Relaxed surfaces of Al2MgSiN4 (Pmn21)

Miller indices refer to the conventional cell with roughly a = 6.3 Å, b = 5.4 Å, c = 5.0 Å. A slab's termination, or an adsorbate's site, needn't be the most stable one. Unless it was free, the lattice is the bulk crystal's, which may come from another functional.

A (010) slab (8 Al, 4 Mg, 16 N and 4 Si atoms), relaxed in r2SCAN:
32
Lattice="4.9824 0 0 0 6.3249 0 0 0 23.4649" pbc="T T F"
N 2.933 0 7.2
Mg 4.952 0 7.213
N 3.234 3.162 7.527
Si 4.857 3.162 7.756
Al 2.525 1.511 8.096
Al 2.525 4.814 8.096
N 0.625 1.73 8.185
N 0.625 4.595 8.185
N 3.095 1.407 9.96
Al 4.969 1.557 10.01
Al 4.969 4.768 10.01
N 3.095 4.918 9.96
N 0.736 0 10.678
Si 2.487 0 10.776
Mg 2.536 3.162 10.833
N 0.419 3.162 10.959
N 2.91 0 12.506
Mg 0.045 0 12.632
Si 4.978 3.162 12.689
N 3.227 3.162 12.787
Al 2.478 1.605 13.455
N 0.604 1.755 13.505
N 0.604 4.569 13.505
Al 2.478 4.72 13.455
N 3.117 1.433 15.28
N 3.117 4.892 15.28
Al 0.033 1.652 15.369
Al 0.033 4.673 15.369
Si 2.366 0 15.709
N 0.743 0 15.938
N 0.442 3.162 16.265
Mg 2.461 3.162 16.252

A (110) slab (12 Al, 6 Mg, 24 N and 6 Si atoms), relaxed in r2SCAN:
48
Lattice="4.9824 0 0 0 8.2716 0 0 0 25.8266" pbc="T T F"
Mg 2.478 1.77 7.168
N 0.471 1.883 7.262
N 3.124 8.218 7.597
Al 4.878 0.233 7.697
N 0.622 4.619 8.281
Al 2.398 4.679 8.443
Si 0.023 3.007 8.478
N 3.235 3.077 8.595
N 0.736 7.552 9.022
Si 2.485 7.656 9.066
N 3.1 6.04 9.407
Al 4.981 5.896 9.476
N 0.603 2.484 10.078
Al 2.488 2.299 10.192
N 2.903 0.458 10.441
Mg 0.057 0.542 10.546
Mg 2.537 5.317 11.286
N 0.411 5.372 11.312
Al 0.003 3.509 11.525
N 3.096 3.359 11.641
Al 2.493 8.205 12.227
N 0.613 8.067 12.372
Si 4.969 6.464 12.637
N 3.224 6.555 12.747
N 0.733 2.734 13.079
Si 2.478 2.825 13.19
N 3.104 1.222 13.455
Al 0.002 1.084 13.6
N 0.605 5.93 14.186
Al 2.494 5.78 14.302
N 2.902 3.917 14.514
Mg 0.046 3.972 14.541
Mg 2.548 0.475 15.281
N 0.412 0.56 15.385
Al 4.979 6.99 15.634
N 3.095 6.805 15.749
N 0.609 3.248 16.42
Al 2.49 3.392 16.351
Si 4.976 1.633 16.761
N 3.227 1.737 16.805
N 0.743 6.212 17.232
Si 2.514 6.282 17.349
Al 4.889 4.61 17.384
N 3.113 4.67 17.546
Al 2.387 0.784 18.13
N 0.632 1.071 18.23
N 2.962 7.406 18.564
Mg 4.969 7.519 18.658

A (230) slab (28 Al, 14 Mg, 56 N and 14 Si atoms), relaxed in r2SCAN:
112
Lattice="4.9824 0 0 0 21.7647 0 0 0 25.1807" pbc="T T F"
Mg 2.473 7.779 7.189
N 3.238 0.625 7.32
N 0.615 2.235 7.268
N 3.113 5.895 7.263
N 0.467 7.864 7.302
Al 2.403 2.217 7.425
Al 4.865 6.173 7.421
Si 4.869 0.762 7.547
N 0.726 4.98 8.541
N 3.082 3.404 8.615
Si 2.477 5.072 8.601
N 2.942 19.46 8.627
N 0.621 21.471 8.609
Al 4.964 3.3 8.721
Si 0.021 8.751 8.707
Mg 2.508 15.988 8.744
Mg 4.978 19.412 8.659
Al 2.526 21.201 8.683
N 3.232 8.791 8.832
N 0.625 10.361 8.807
N 3.128 14.077 8.805
N 0.482 16.048 8.858
Al 2.403 10.41 8.967
Al 4.885 14.342 8.959
N 0.742 13.129 10.064
Si 2.493 13.24 10.138
N 2.898 5.859 10.153
N 0.6 7.924 10.178
Al 0.004 11.426 10.208
N 3.106 11.569 10.155
Al 2.516 18.643 10.215
N 3.086 0.341 10.32
Al 4.967 0.468 10.304
Mg 0.053 5.944 10.287
Al 2.485 7.732 10.254
Si 0.013 16.859 10.312
Mg 2.534 2.312 10.35
N 0.399 2.372 10.366
N 3.243 16.923 10.427
N 0.627 18.492 10.367
N 0.739 21.22 11.642
N 2.91 13.999 11.696
N 3.109 19.665 11.735
Al 2.489 5.002 11.809
Al 0.003 8.679 11.787
Mg 0.059 14.078 11.822
Al 2.503 15.881 11.802
N 0.62 16.055 11.752
Al 0.003 19.476 11.823
Si 2.487 21.268 11.756
Si 4.962 3.204 11.89
N 0.607 4.833 11.922
N 3.093 8.496 11.879
N 0.413 10.534 11.917
Mg 2.542 10.514 11.862
N 3.218 3.28 12.008
N 0.727 7.602 13.173
N 2.904 0.349 13.264
Mg 0.05 0.368 13.319
N 0.602 2.387 13.301
N 3.098 6.049 13.259
Si 2.471 7.678 13.291
Al 2.494 2.203 13.393
Al 4.981 5.881 13.372
Si 4.978 11.379 13.424
N 0.618 12.982 13.446
Al 2.495 13.171 13.357
N 3.111 16.592 13.429
Al 0.012 16.766 13.379
Mg 2.55 18.569 13.359
N 3.23 11.427 13.539
N 0.418 18.648 13.485
N 2.891 8.51 14.815
Mg 0.043 8.57 14.83
N 3.118 14.155 14.814
N 0.752 15.724 14.753
Al 4.976 3.15 14.927
Mg 2.544 4.939 14.894
Al 2.476 10.414 14.877
N 0.595 10.541 14.86
Si 2.504 15.788 14.869
N 3.091 2.958 15.003
N 0.407 5.023 15.028
Al 0.024 14.004 14.966
Si 0.001 19.407 15.043
N 0.615 21.078 15.026
Al 2.495 21.221 14.973
N 3.233 19.518 15.117
Al 4.894 0.472 16.214
Al 2.394 18.305 16.222
N 0.74 2.092 16.348
N 2.973 16.599 16.323
N 3.116 0.521 16.374
Mg 0.017 16.659 16.437
N 0.637 18.57 16.376
Si 2.512 2.131 16.473
Al 2.473 7.582 16.46
Al 0.035 11.446 16.498
Mg 2.487 13.235 16.522
Si 4.969 5.811 16.579
N 3.217 5.902 16.64
N 0.591 7.478 16.566
N 3.112 11.176 16.572
N 0.451 13.188 16.554
Si 2.378 10.12 17.634
Al 2.374 4.709 17.759
Al 4.894 8.665 17.755
N 2.958 3.018 17.879
N 0.622 4.987 17.917
N 3.106 8.648 17.913
N 0.747 10.257 17.86
Mg 4.964 3.103 17.992

A (120) slab (20 Al, 10 Mg, 40 N and 10 Si atoms), relaxed in r2SCAN:
80
Lattice="4.9824 0 0 0 13.7271 0 0 0 26.0702" pbc="T T F"
N 3.239 1.234 7.255
N 0.62 2.838 7.363
Si 4.871 1.348 7.492
Al 2.408 2.816 7.515
N 3.115 6.543 7.797
Al 4.871 6.791 7.979
Mg 2.502 8.459 7.963
N 0.475 8.487 8.087
N 2.937 11.89 8.238
Mg 4.976 11.863 8.271
N 0.619 0.173 8.427
Al 2.525 13.628 8.47
N 3.087 3.877 8.815
Al 4.968 3.761 8.916
N 0.73 5.451 8.933
Si 2.484 5.546 9.013
Si 0.006 9.128 9.622
Al 2.512 10.915 9.73
N 3.237 9.169 9.758
N 0.622 10.735 9.864
N 3.085 0.609 10.193
Al 4.968 0.754 10.202
N 0.4 2.636 10.442
Mg 2.538 2.586 10.42
N 2.901 6.113 10.657
Mg 0.054 6.182 10.793
Al 2.497 7.974 10.991
N 0.613 8.148 10.96
Al 4.982 11.571 11.414
N 3.104 11.749 11.351
N 0.733 13.313 11.421
Si 2.484 13.355 11.529
Si 4.965 3.289 12.059
N 3.221 3.343 12.175
Al 2.491 5.075 12.198
N 0.608 4.898 12.29
Al 0.002 8.68 12.64
N 3.101 8.495 12.717
Mg 2.538 10.48 12.847
N 0.421 10.51 12.969
N 2.912 0.303 13.101
Mg 0.047 0.332 13.223
Al 2.493 2.133 13.43
N 0.61 2.318 13.354
N 3.099 5.915 13.781
Al 0 5.738 13.872
N 0.73 7.469 13.895
Si 2.473 7.524 14.012
Si 4.975 11.185 14.541
N 3.225 11.227 14.65
N 0.612 12.791 14.719
Al 2.491 12.969 14.656
N 3.104 2.665 15.11
Al 0.005 2.839 15.08
Mg 2.545 4.631 15.277
N 0.41 4.7 15.413
N 2.891 8.176 15.628
Mg 0.047 8.227 15.651
Al 2.477 10.059 15.868
N 0.594 10.204 15.877
N 3.114 0.078 16.206
N 0.746 1.644 16.312
Al 0.021 13.625 16.34
Si 2.497 1.685 16.448
Si 4.975 5.267 17.057
N 3.221 5.362 17.137
Al 2.477 7.052 17.155
N 0.596 6.936 17.255
N 3.11 10.64 17.643
Al 0.034 10.912 17.6
N 0.446 12.649 17.832
Mg 2.485 12.676 17.8
N 2.966 2.326 17.983
Mg 0.011 2.354 18.107
Al 2.38 4.022 18.092
N 0.624 4.27 18.273
Al 4.899 7.997 18.556
Si 2.38 9.465 18.578
N 3.111 7.975 18.708
N 0.748 9.579 18.815

A (210) slab (16 Al, 8 Mg, 32 N and 8 Si atoms), relaxed in r2SCAN:
64
Lattice="4.9824 0 0 0 12.3963 0 0 0 23.6881" pbc="T T F"
N 0.642 10.253 7.152
N 0.723 6.864 7.278
Mg 2.485 0.827 7.383
N 0.473 0.944 7.476
N 0.613 3.839 7.489
Al 2.379 3.928 7.602
Si 2.292 6.978 7.641
Al 2.335 10.111 7.556
N 3.121 5.55 8.026
Mg 0.017 8.589 8.028
Al 0.049 11.672 8.122
Si 0.029 2.379 8.23
Al 0.014 5.444 8.161
N 2.946 8.444 8.178
N 3.237 2.512 8.32
N 3.138 11.557 8.366
N 0.615 2.448 9.909
N 0.753 11.46 9.941
Si 2.482 11.579 10.01
Al 2.486 2.297 10.071
Mg 2.534 5.441 10.126
N 0.407 5.536 10.086
Al 2.484 8.547 10.089
N 0.607 8.444 10.151
N 3.114 10.148 10.789
N 2.93 0.648 10.88
Mg 0.065 0.723 10.89
Al 0.004 3.866 10.927
Si 4.975 7.025 10.938
Al 0.02 10.066 10.922
N 3.224 7.119 11.029
N 3.103 3.752 11.108
N 0.612 7.03 12.58
N 0.733 3.664 12.659
Si 2.483 3.758 12.75
Al 2.511 0.717 12.766
Al 2.495 6.917 12.761
N 0.438 10.135 12.808
Mg 2.556 10.06 12.798
N 0.623 0.635 12.899
N 3.098 2.339 13.537
Al 4.975 2.236 13.599
N 2.898 5.247 13.602
Mg 0.043 5.341 13.562
Al 4.977 8.486 13.617
Si 4.974 11.6 13.678
N 3.244 11.719 13.747
N 3.106 8.335 13.779
N 0.647 11.622 15.323
N 0.746 8.271 15.368
N 0.455 2.339 15.51
Al 2.505 5.339 15.528
Si 2.52 8.403 15.458
Al 2.54 11.507 15.566
Mg 2.508 2.194 15.66
N 0.63 5.232 15.662
Si 4.783 3.805 16.047
Al 4.827 0.672 16.132
Al 4.871 6.855 16.086
N 3.104 6.944 16.199
N 2.964 9.838 16.213
Mg 4.976 9.956 16.305
N 3.214 3.919 16.41
N 3.133 0.53 16.536
